Relaxed structures from a DFT study of gaseous RuCpH(CO)2; name: dicarbonyl(cyclopentadienyl)hydridoruthenium

They can include metastable forms and fragments. An ion may have rearranged or come apart. Learned potentials proposed many of the starting structures.

The neutral form of RuCpH(CO)2 (7 C, 6 H, 2 O and 1 Ru atoms, singlet), relaxed in ωB97X-D3(BJ):
16
pbc="F F F"
Ru 0 0.702 -0.271
C 0.834 -1.349 -0.68
C 1.263 -0.927 0.611
C 0.092 -0.778 1.436
C -1.043 -1.082 0.646
C -0.588 -1.423 -0.677
H 1.482 -1.548 -1.533
H 2.295 -0.79 0.93
H 0.084 -0.488 2.486
H -2.08 -1.068 0.98
H -1.215 -1.732 -1.512
H 0.759 1.2 -1.571
C -1.444 1.661 -0.967
O -2.34 2.226 -1.406
C 0.719 2.235 0.517
O 1.181 3.16 1.012

The cation of RuCpH(CO)2 (7 C, 6 H, 2 O and 1 Ru atoms, charge +1, doublet), relaxed in ωB97X-D3(BJ):
16
pbc="F F F"
Ru -0.153 0.725 -0.052
C 0.822 -1.177 -0.694
C 1.242 -0.871 0.639
C 0.086 -0.879 1.477
C -1.054 -1.177 0.659
C -0.599 -1.357 -0.682
H 1.473 -1.275 -1.563
H 2.268 -0.688 0.959
H 0.076 -0.688 2.551
H -2.087 -1.262 0.999
H -1.216 -1.614 -1.543
H 0.632 1.032 -1.377
C -1.547 1.651 -1.05
O -2.348 2.15 -1.669
C 0.88 2.279 0.519
O 1.525 3.152 0.827

The anion of RuCpH(CO)2 (7 C, 6 H, 2 O and 1 Ru atoms, charge -1, doublet), relaxed in ωB97X-D3(BJ):
16
pbc="F F F"
Ru -0.193 -0.787 0.511
C 1.496 0.93 -0.119
C 0.485 1.693 0.544
C -0.677 1.701 -0.271
C -0.425 0.868 -1.399
C 0.927 0.414 -1.317
H 2.512 0.759 0.238
H 0.601 2.207 1.499
H -1.636 2.151 -0.012
H -1.126 0.647 -2.206
H 1.435 -0.218 -2.047
H 0.061 -1.08 2.046
C -1.942 -1.309 0.88
O -2.885 -1.957 1.147
C 0.525 -2.447 0.29
O 0.842 -3.572 0.216
